Relaxed structures from a DFT study of the Si adatom on Si-terminated fluorite CoSi2(111)

They can include metastable forms and reference structures, such as a clean host or a free molecule. Learned potentials proposed many of the starting structures, and made any amorphous part.

A slab (Co27Si55), relaxed in r2SCAN with the first 27 atoms held:
82
Lattice="5.638 -9.7653 0 5.638 9.7653 0 0 0 23" pbc="T T F"
Si 3.759 -6.51 6.5
Si 1.879 -3.255 6.5
Si 5.638 -3.255 6.5
Si 0 0 6.5
Si 3.759 0 6.5
Si 7.517 0 6.5
Si 1.879 3.255 6.5
Si 5.638 3.255 6.5
Si 3.759 6.51 6.5
Co 5.638 -7.595 7.267
Co 3.759 -4.34 7.267
Co 7.517 -4.34 7.267
Co 1.879 -1.085 7.267
Co 5.638 -1.085 7.267
Co 9.397 -1.085 7.267
Co 3.759 2.17 7.267
Co 7.517 2.17 7.267
Co 5.638 5.425 7.267
Si 5.638 -5.425 8.034
Si 3.759 -2.17 8.034
Si 7.517 -2.17 8.034
Si 1.879 1.085 8.034
Si 5.638 1.085 8.034
Si 9.397 1.085 8.034
Si 3.759 4.34 8.034
Si 7.517 4.34 8.034
Si 5.638 7.595 8.034
Si 5.638 -7.597 9.524
Si 3.758 -4.345 9.535
Si 7.518 -4.345 9.535
Si 1.885 -1.084 9.52
Si 5.638 -1.082 9.534
Si 9.391 -1.084 9.52
Si 3.753 2.163 9.543
Si 7.523 2.163 9.543
Si 5.638 5.424 9.53
Co 5.638 -5.438 10.347
Co 3.752 -2.16 10.353
Co 7.524 -2.16 10.353
Co 1.869 1.075 10.379
Co 5.638 1.084 10.362
Co 9.407 1.075 10.379
Co 3.765 4.336 10.351
Co 7.511 4.336 10.35
Co 5.638 7.612 10.354
Si 5.638 -9.759 11.107
Si 1.918 -3.28 11.146
Si 5.638 -3.253 11.125
Si 9.357 -3.28 11.146
Si 3.77 0.002 11.174
Si 7.506 0.002 11.174
Si 1.887 3.264 11.151
Si 5.638 3.254 11.18
Si 9.389 3.264 11.151
Si 5.638 7.396 12.495
Si 5.638 -5.42 12.622
Si 3.755 -2.189 12.639
Si 7.521 -2.189 12.639
Si 3.753 4.34 12.65
Si 7.522 4.34 12.65
Si 1.924 1.093 12.659
Si 5.638 1.077 12.67
Si 9.352 1.093 12.659
Co 5.638 -3.254 13.406
Co 3.738 0 13.501
Co 7.538 0 13.501
Co 1.885 3.241 13.453
Co 9.391 3.241 13.453
Co 5.638 3.271 13.492
Co 3.766 6.492 13.487
Co 7.51 6.492 13.487
Si 5.638 -9.684 13.81
Si 3.782 -4.347 14.07
Si 7.494 -4.347 14.07
Si 5.638 -1.097 14.081
Si 3.784 2.19 14.108
Si 7.492 2.19 14.108
Si 5.638 5.404 14.211
Si 5.638 -7.349 14.3
Si 2.135 -1.212 14.39
Si 9.14 -1.212 14.391
Co 5.638 7.812 14.585

A slab (Co27Si55), relaxed in r2SCAN with the first 27 atoms held:
82
Lattice="5.638 -9.7653 0 5.638 9.7653 0 0 0 23" pbc="T T F"
Si 3.759 -6.51 6.5
Si 1.879 -3.255 6.5
Si 5.638 -3.255 6.5
Si 0 0 6.5
Si 3.759 0 6.5
Si 7.517 0 6.5
Si 1.879 3.255 6.5
Si 5.638 3.255 6.5
Si 3.759 6.51 6.5
Co 5.638 -7.595 7.267
Co 3.759 -4.34 7.267
Co 7.517 -4.34 7.267
Co 1.879 -1.085 7.267
Co 5.638 -1.085 7.267
Co 9.397 -1.085 7.267
Co 3.759 2.17 7.267
Co 7.517 2.17 7.267
Co 5.638 5.425 7.267
Si 5.638 -5.425 8.034
Si 3.759 -2.17 8.034
Si 7.517 -2.17 8.034
Si 1.879 1.085 8.034
Si 5.638 1.085 8.034
Si 9.397 1.085 8.034
Si 3.759 4.34 8.034
Si 7.517 4.34 8.034
Si 5.638 7.595 8.034
Si 5.627 -7.589 9.533
Si 3.763 -4.337 9.541
Si 7.517 -4.341 9.533
Si 1.879 -1.097 9.533
Si 5.637 -1.084 9.533
Si 9.397 -1.084 9.533
Si 3.769 2.177 9.533
Si 7.517 2.166 9.541
Si 5.633 5.428 9.541
Co 7.517 -2.17 10.343
Co 1.879 1.086 10.312
Co 7.517 4.341 10.339
Co 5.642 -5.428 10.366
Co 3.758 -2.164 10.366
Co 5.633 1.083 10.366
Co 9.401 1.083 10.366
Co 3.754 4.337 10.366
Co 5.638 7.601 10.366
Si 5.642 -3.252 11.149
Si 9.391 -3.252 11.149
Si 7.517 -0.005 11.149
Si 7.517 -6.499 11.156
Si 3.767 -0.004 11.156
Si 11.267 -0.005 11.156
Si 5.64 3.257 11.167
Si 9.394 3.257 11.167
Si 7.517 6.508 11.167
Si 1.879 1.086 12.489
Si 7.517 -2.169 12.639
Si 7.517 4.341 12.616
Si 5.648 -5.425 12.659
Si 3.763 -2.16 12.659
Si 5.631 1.077 12.659
Si 9.402 1.077 12.659
Si 3.748 4.34 12.659
Si 5.633 7.606 12.659
Co 5.637 -3.255 13.445
Co 7.517 0.001 13.445
Co 3.759 6.511 13.445
Co 0.073 0.044 13.508
Co 3.684 0.043 13.508
Co 1.879 3.171 13.508
Co 5.672 3.276 13.479
Co 9.362 3.276 13.479
Co 7.517 6.471 13.479
Si 5.518 -7.525 14.126
Si 3.773 -4.331 14.12
Si 7.517 -4.343 14.086
Si 1.879 -1.222 14.126
Si 5.634 -1.082 14.087
Si 9.4 -1.082 14.087
Si 3.878 2.24 14.126
Si 7.517 2.154 14.12
Si 5.623 5.434 14.12
Si 1.879 1.086 14.933

A slab (Co27Si55), relaxed in r2SCAN with the first 27 atoms held:
82
Lattice="5.638 -9.7653 0 5.638 9.7653 0 0 0 23" pbc="T T F"
Si 3.759 -6.51 6.5
Si 1.879 -3.255 6.5
Si 5.638 -3.255 6.5
Si 0 0 6.5
Si 3.759 0 6.5
Si 7.517 0 6.5
Si 1.879 3.255 6.5
Si 5.638 3.255 6.5
Si 3.759 6.51 6.5
Co 5.638 -7.595 7.267
Co 3.759 -4.34 7.267
Co 7.517 -4.34 7.267
Co 1.879 -1.085 7.267
Co 5.638 -1.085 7.267
Co 9.397 -1.085 7.267
Co 3.759 2.17 7.267
Co 7.517 2.17 7.267
Co 5.638 5.425 7.267
Si 5.638 -5.425 8.034
Si 3.759 -2.17 8.034
Si 7.517 -2.17 8.034
Si 1.879 1.085 8.034
Si 5.638 1.085 8.034
Si 9.397 1.085 8.034
Si 3.759 4.34 8.034
Si 7.517 4.34 8.034
Si 5.638 7.595 8.034
Si 5.635 -7.6 9.549
Si 7.499 -4.351 9.54
Si 3.753 -4.34 9.549
Si 1.832 -1.113 9.526
Si 5.686 -1.114 9.523
Si 9.387 -1.094 9.541
Si 3.758 2.226 9.523
Si 7.582 2.207 9.524
Si 5.625 5.421 9.542
Co 5.719 1.132 10.273
Co 9.404 1.08 10.349
Co 7.517 4.349 10.349
Co 5.618 -5.436 10.352
Co 7.511 -2.189 10.381
Co 3.739 -2.148 10.393
Co 1.888 1.057 10.393
Co 3.739 4.344 10.381
Co 5.618 7.584 10.386
Si 3.863 0.06 10.713
Si 7.487 -6.504 11.147
Si 5.628 -3.284 11.147
Si 7.525 -0.005 11.111
Si 11.238 -0.015 11.147
Si 5.638 3.264 11.111
Si 7.485 6.485 11.148
Si 9.379 -3.265 11.193
Si 9.378 3.245 11.165
Si 5.576 1.049 12.57
Si 9.34 1.049 12.645
Si 7.458 4.31 12.645
Si 5.601 -5.447 12.654
Si 3.704 -2.329 12.696
Si 7.485 -2.22 12.678
Si 1.715 1.117 12.696
Si 3.7 4.337 12.678
Si 5.577 7.56 12.683
Co 3.595 -0.095 12.864
Co 7.413 -0.028 13.401
Co 5.562 3.179 13.401
Co 7.469 -6.544 13.452
Co 5.585 -3.28 13.453
Co 9.354 -3.28 13.514
Co 11.215 -0.033 13.46
Co 9.34 3.222 13.464
Co 7.459 6.473 13.461
Si 5.506 -1.08 14.041
Si 3.697 2.054 14.041
Si 7.473 2.144 14.042
Si 5.557 -7.605 14.111
Si 3.709 -4.405 14.112
Si 7.455 -4.376 14.115
Si 1.824 -1.117 14.132
Si 9.313 -1.081 14.088
Si 5.599 5.351 14.088
Si 3.691 -0.039 15.222
